Relaxed structures: I41/amd Mg2NF(001) on P63/mmc MoSe2(0001)

5 cells of Mg2NF(001) on 9 of MoSe2(0001), with [110] along [1-100]; the film is strained by +1.4% and −2.5% in the plane and +0.6% along its normal. The learned potential PET-MAD placed the film on the substrate, for up to three pairs of terminations. DFT then relaxed up to 6 Å on each side of the interface, with the rest of the substrate held and the rest of the film rigid, and the same atoms of each slab alone.

The interface (40 F, 80 Mg, 36 Mo, 40 N and 72 Se atoms), relaxed in r2SCAN+rVV10:
268
Lattice="0 5.733 0 -14.8948 -2.8665 0 0 0 57.6" pbc="T T F"
Se -13.235 -1.911 6.79
Se -14.89 0.955 6.79
Se -11.58 0.955 6.79
Se -8.27 0.955 6.79
Se -4.96 0.955 6.79
Se -1.65 0.955 6.79
Se -9.925 3.822 6.79
Se -6.615 3.822 6.79
Se -3.305 3.822 6.79
Mo -14.892 -0.956 8.445
Mo -11.582 -0.956 8.445
Mo -8.272 -0.956 8.445
Mo -13.237 1.91 8.445
Mo -9.927 1.91 8.445
Mo -6.617 1.91 8.445
Mo -3.307 1.91 8.445
Mo -4.962 4.777 8.445
Mo -1.652 4.777 8.445
Se -13.237 -1.913 10.094
Se -14.892 0.954 10.094
Se -11.582 0.954 10.094
Se -8.273 0.954 10.094
Se -4.963 0.954 10.094
Se -1.653 0.954 10.094
Se -9.928 3.821 10.094
Se -6.617 3.821 10.094
Se -3.308 3.82 10.094
Se -11.585 -0.955 13.378
Se -8.275 -0.956 13.378
Se -4.965 -0.956 13.378
Se -13.24 1.911 13.378
Se -9.93 1.911 13.378
Se -6.62 1.911 13.378
Se -3.31 1.911 13.378
Se 0 1.911 13.378
Se -1.655 4.777 13.378
Mo -13.24 -1.911 15.038
Mo -9.93 -1.911 15.038
Mo -11.585 0.955 15.038
Mo -8.275 0.955 15.038
Mo -4.965 0.955 15.038
Mo -1.655 0.955 15.038
Mo -6.62 3.822 15.038
Mo -3.31 3.822 15.038
Mo 0 3.822 15.038
Se -11.585 -0.955 16.697
Se -8.275 -0.956 16.697
Se -4.965 -0.956 16.697
Se -13.24 1.911 16.697
Se -9.93 1.911 16.697
Se -6.62 1.911 16.697
Se -3.31 1.911 16.697
Se 0 1.911 16.697
Se -1.655 4.777 16.697
Se -13.24 -1.911 19.941
Se -9.93 -1.911 19.941
Se -11.585 0.955 19.941
Se -8.275 0.955 19.941
Se -4.965 0.955 19.941
Se -1.655 0.955 19.941
Se -6.62 3.822 19.941
Se -3.31 3.822 19.941
Se 0 3.822 19.941
Mo -11.585 -0.955 21.601
Mo -8.275 -0.956 21.601
Mo -4.965 -0.956 21.601
Mo -13.24 1.911 21.601
Mo -9.93 1.911 21.601
Mo -6.62 1.911 21.601
Mo -3.31 1.911 21.601
Mo 0 1.911 21.601
Mo -1.655 4.777 21.601
Se -13.24 -1.911 23.26
Se -9.93 -1.911 23.26
Se -11.585 0.955 23.26
Se -8.275 0.955 23.26
Se -4.965 0.955 23.26
Se -1.655 0.955 23.26
Se -6.62 3.822 23.26
Se -3.31 3.822 23.26
Se 0 3.822 23.26
Se -14.892 -0.962 26.462
Se -11.581 -0.965 26.471
Se -8.271 -0.964 26.468
Se -13.232 1.9 26.461
Se -9.923 1.908 26.475
Se -6.614 1.903 26.46
Se -3.306 1.908 26.476
Se -4.958 4.765 26.468
Se -1.649 4.771 26.474
Mo -13.245 -1.926 28.118
Mo -14.88 0.945 28.12
Mo -11.585 0.947 28.124
Mo -8.259 0.949 28.12
Mo -4.97 0.943 28.121
Mo -1.643 0.952 28.124
Mo -9.924 3.82 28.13
Mo -6.616 3.808 28.121
Mo -3.306 3.819 28.132
Se -14.89 -0.964 29.786
Se -11.6 -0.962 29.777
Se -8.266 -0.961 29.782
Se -13.227 1.906 29.786
Se -9.918 1.9 29.771
Se -6.61 1.901 29.791
Se -3.314 1.899 29.771
Se -4.968 4.776 29.785
Se -1.634 4.772 29.779
Mg -12.45 -1.01 32.581
Mg -6.499 -1.009 32.595
Mg -9.486 1.858 32.584
Mg -3.521 1.857 32.588
Mg -0.554 4.726 32.581
F -13.949 0.424 32.781
F -7.99 0.429 32.803
F -2.035 0.429 32.819
F -10.97 3.29 32.815
F -5.013 3.287 32.803
N -13.95 -2.443 32.95
N -10.968 0.424 32.964
N -5.012 0.423 32.963
N -7.99 3.292 32.954
N -2.033 3.292 32.962
Mg -12.462 1.853 33.245
Mg -6.502 1.856 33.242
Mg -0.541 1.861 33.243
Mg -9.479 -1.007 33.254
Mg -3.523 4.723 33.258
Mg -13.95 -2.444 35.067
Mg -10.971 0.423 35.072
Mg -5.013 0.425 35.074
Mg -7.991 3.287 35.071
Mg -2.031 3.288 35.072
N -9.479 -1.011 35.441
N -12.462 1.856 35.439
N -6.502 1.856 35.441
N -0.542 1.856 35.439
N -3.523 4.722 35.442
F -12.459 -1.012 35.468
F -6.502 -1.011 35.465
F -9.481 1.856 35.471
F -3.522 1.855 35.471
F -0.544 4.723 35.469
Mg -13.949 0.422 35.829
Mg -7.991 0.422 35.828
Mg -2.032 0.422 35.827
Mg -10.971 3.289 35.826
Mg -5.012 3.288 35.828
Mg -9.481 -1.011 37.585
Mg -12.46 1.856 37.585
Mg -6.502 1.856 37.585
Mg -0.544 1.856 37.585
Mg -3.523 4.722 37.585
F -13.948 -2.445 37.96
N -13.949 0.421 37.963
F -10.969 0.422 37.96
N -7.991 0.421 37.963
F -5.011 0.422 37.96
N -2.033 0.421 37.963
N -10.97 3.288 37.963
F -7.991 3.288 37.96
N -5.012 3.288 37.963
F -2.033 3.288 37.96
Mg -12.46 -1.012 38.34
Mg -6.502 -1.012 38.34
Mg -9.481 1.855 38.34
Mg -3.523 1.855 38.34
Mg -0.544 4.721 38.34
Mg -13.95 0.421 40.095
Mg -7.992 0.421 40.095
Mg -2.034 0.421 40.095
Mg -10.971 3.288 40.095
Mg -5.013 3.288 40.095
N -12.459 -1.011 40.473
F -9.48 -1.013 40.473
N -6.501 -1.011 40.473
F -12.459 1.854 40.473
N -9.48 1.855 40.473
F -6.501 1.854 40.473
N -3.522 1.855 40.473
F -0.543 1.854 40.473
F -3.522 4.72 40.473
N -0.543 4.722 40.473
Mg -13.949 -2.445 40.851
Mg -10.97 0.421 40.851
Mg -5.012 0.422 40.851
Mg -7.991 3.288 40.851
Mg -2.033 3.288 40.851
Mg -12.46 -1.011 42.606
Mg -6.502 -1.011 42.606
Mg -9.481 1.856 42.606
Mg -3.523 1.856 42.606
Mg -0.544 4.722 42.606
N -13.949 -2.445 42.984
F -13.948 0.422 42.982
N -10.97 0.421 42.984
F -7.991 0.422 42.982
N -5.012 0.422 42.984
F -2.033 0.422 42.982
F -10.969 3.288 42.982
N -7.991 3.288 42.984
F -5.011 3.288 42.982
N -2.033 3.288 42.984
Mg -9.481 -1.012 43.362
Mg -12.46 1.855 43.362
Mg -6.502 1.855 43.362
Mg -0.544 1.855 43.362
Mg -3.523 4.721 43.362
Mg -13.95 -2.445 45.116
Mg -10.971 0.421 45.116
Mg -5.013 0.421 45.116
Mg -7.992 3.288 45.116
Mg -2.034 3.288 45.116
F -12.459 -1.013 45.494
N -9.48 -1.011 45.494
F -6.501 -1.013 45.494
N -12.459 1.855 45.494
F -9.48 1.854 45.494
N -6.501 1.855 45.494
F -3.522 1.854 45.494
N -0.543 1.855 45.494
N -3.522 4.722 45.494
F -0.543 4.72 45.494
Mg -13.949 0.421 45.872
Mg -7.991 0.421 45.872
Mg -2.033 0.421 45.872
Mg -10.97 3.288 45.872
Mg -5.012 3.288 45.872
Mg -9.482 -1.011 47.608
Mg -12.461 1.855 47.608
Mg -6.503 1.855 47.608
Mg -0.545 1.855 47.608
Mg -3.524 4.722 47.608
F -13.949 -2.446 47.94
F -10.97 0.421 47.94
F -5.012 0.421 47.94
F -7.991 3.288 47.94
F -2.033 3.288 47.94
N -13.95 0.421 48.011
N -7.992 0.421 48.011
N -2.034 0.421 48.011
N -10.971 3.288 48.011
N -5.013 3.288 48.011
Mg -12.461 -1.012 48.392
Mg -6.503 -1.012 48.392
Mg -9.482 1.855 48.392
Mg -3.524 1.855 48.392
Mg -0.545 4.721 48.392
Mg -13.951 0.421 50.228
Mg -7.994 0.421 50.228
Mg -2.035 0.421 50.228
Mg -10.972 3.288 50.228
Mg -5.015 3.288 50.228
N -12.46 -1.011 50.49
N -6.502 -1.011 50.49
N -9.481 1.855 50.49
N -3.523 1.855 50.49
N -0.544 4.722 50.49
F -9.481 -1.013 50.811
F -12.46 1.853 50.811
F -6.502 1.853 50.811
F -0.544 1.853 50.811
F -3.523 4.72 50.811
Mg -13.951 -2.444 50.852
Mg -10.972 0.422 50.852
Mg -5.014 0.423 50.852
Mg -7.993 3.289 50.852
Mg -2.035 3.289 50.852

The strained slab of I41/amd Mg2NF(001) alone (40 F, 80 Mg and 40 N atoms), relaxed in r2SCAN+rVV10:
160
Lattice="0 5.733 0 -14.8948 -2.8665 0 0 0 32" pbc="T T F"
Mg -12.458 -1.02 6.883
Mg -6.5 -1.02 6.882
F -13.947 0.412 6.937
F -7.989 0.413 6.939
F -2.031 0.412 6.937
Mg -9.479 1.847 6.883
Mg -3.522 1.847 6.882
F -10.968 3.279 6.939
F -5.01 3.279 6.937
Mg -0.542 4.713 6.881
N -13.948 -2.454 7.226
N -10.969 0.413 7.226
N -5.011 0.414 7.226
N -7.99 3.28 7.226
N -2.032 3.28 7.226
Mg -9.479 -1.02 7.506
Mg -12.458 1.846 7.506
Mg -6.501 1.846 7.506
Mg -0.543 1.846 7.505
Mg -3.521 4.713 7.505
Mg -13.948 -2.453 9.336
Mg -10.969 0.413 9.336
Mg -5.01 0.413 9.336
Mg -7.989 3.28 9.336
Mg -2.031 3.28 9.336
N -9.479 -1.02 9.708
N -12.458 1.846 9.708
N -6.5 1.847 9.708
N -0.542 1.846 9.707
N -3.521 4.713 9.707
F -12.458 -1.02 9.752
F -6.5 -1.019 9.753
F -9.479 1.847 9.752
F -3.521 1.847 9.753
F -0.542 4.713 9.753
Mg -13.947 0.413 10.113
Mg -7.99 0.414 10.113
Mg -2.032 0.414 10.113
Mg -10.969 3.28 10.113
Mg -5.01 3.28 10.113
Mg -9.479 -1.019 11.859
Mg -12.458 1.847 11.859
Mg -6.5 1.847 11.859
Mg -0.542 1.847 11.859
Mg -3.521 4.714 11.859
F -13.947 -2.453 12.235
N -13.947 0.413 12.237
F -10.967 0.413 12.235
N -7.989 0.413 12.237
F -5.01 0.413 12.235
N -2.031 0.413 12.237
N -10.968 3.28 12.237
F -7.989 3.28 12.235
N -5.01 3.28 12.237
F -2.031 3.28 12.235
Mg -12.458 -1.02 12.614
Mg -6.5 -1.02 12.614
Mg -9.479 1.846 12.614
Mg -3.521 1.846 12.614
Mg -0.542 4.713 12.614
Mg -13.948 0.413 14.369
Mg -7.99 0.413 14.369
Mg -2.033 0.413 14.369
Mg -10.969 3.28 14.369
Mg -5.011 3.279 14.369
N -12.458 -1.02 14.747
F -9.478 -1.021 14.747
N -6.5 -1.02 14.747
F -12.457 1.845 14.747
N -9.479 1.847 14.747
F -6.499 1.845 14.747
N -3.521 1.847 14.747
F -0.541 1.845 14.747
F -3.52 4.712 14.747
N -0.542 4.713 14.747
Mg -13.947 -2.453 15.125
Mg -10.968 0.413 15.125
Mg -5.01 0.413 15.125
Mg -7.989 3.28 15.125
Mg -2.031 3.28 15.125
Mg -12.458 -1.019 16.88
Mg -6.5 -1.019 16.88
Mg -9.479 1.847 16.88
Mg -3.521 1.847 16.88
Mg -0.542 4.714 16.88
N -13.947 -2.453 17.258
F -13.947 0.413 17.256
N -10.968 0.413 17.258
F -7.989 0.413 17.256
N -5.01 0.413 17.258
F -2.031 0.413 17.256
F -10.967 3.28 17.256
N -7.989 3.28 17.258
F -5.01 3.28 17.256
N -2.031 3.28 17.258
Mg -9.479 -1.02 17.636
Mg -12.458 1.846 17.636
Mg -6.5 1.846 17.636
Mg -0.542 1.846 17.636
Mg -3.521 4.713 17.636
Mg -13.948 -2.454 19.391
Mg -10.969 0.413 19.391
Mg -5.011 0.413 19.391
Mg -7.99 3.28 19.391
Mg -2.033 3.28 19.391
F -12.457 -1.021 19.768
N -9.479 -1.02 19.768
F -6.499 -1.021 19.768
N -12.458 1.847 19.768
F -9.478 1.845 19.768
N -6.5 1.847 19.768
F -3.52 1.845 19.768
N -0.542 1.847 19.768
N -3.521 4.713 19.768
F -0.541 4.712 19.768
Mg -13.947 0.413 20.146
Mg -7.989 0.413 20.146
Mg -2.031 0.413 20.146
Mg -10.968 3.28 20.146
Mg -5.01 3.28 20.146
Mg -9.48 -1.02 21.882
Mg -12.459 1.847 21.882
Mg -6.501 1.847 21.882
Mg -0.543 1.847 21.882
Mg -3.522 4.713 21.882
F -13.947 -2.454 22.214
F -10.968 0.413 22.214
F -5.01 0.413 22.214
F -7.989 3.279 22.214
F -2.031 3.279 22.214
N -13.948 0.413 22.285
N -7.99 0.413 22.285
N -2.032 0.413 22.285
N -10.969 3.279 22.285
N -5.011 3.279 22.285
Mg -12.459 -1.02 22.666
Mg -6.501 -1.02 22.666
Mg -9.48 1.846 22.666
Mg -3.522 1.846 22.666
Mg -0.543 4.713 22.666
Mg -13.95 0.413 24.502
Mg -7.992 0.413 24.502
Mg -2.034 0.413 24.502
Mg -10.97 3.279 24.502
Mg -5.013 3.279 24.502
N -12.458 -1.02 24.764
N -6.5 -1.02 24.764
N -9.479 1.847 24.764
N -3.521 1.847 24.764
N -0.542 4.713 24.764
Mg -13.949 -2.452 25.126
F -9.479 -1.021 25.085
Mg -10.97 0.414 25.126
Mg -5.012 0.414 25.126
F -12.458 1.845 25.085
F -6.5 1.845 25.085
F -0.542 1.845 25.085
Mg -7.991 3.281 25.126
Mg -2.033 3.281 25.126
F -3.521 4.712 25.085
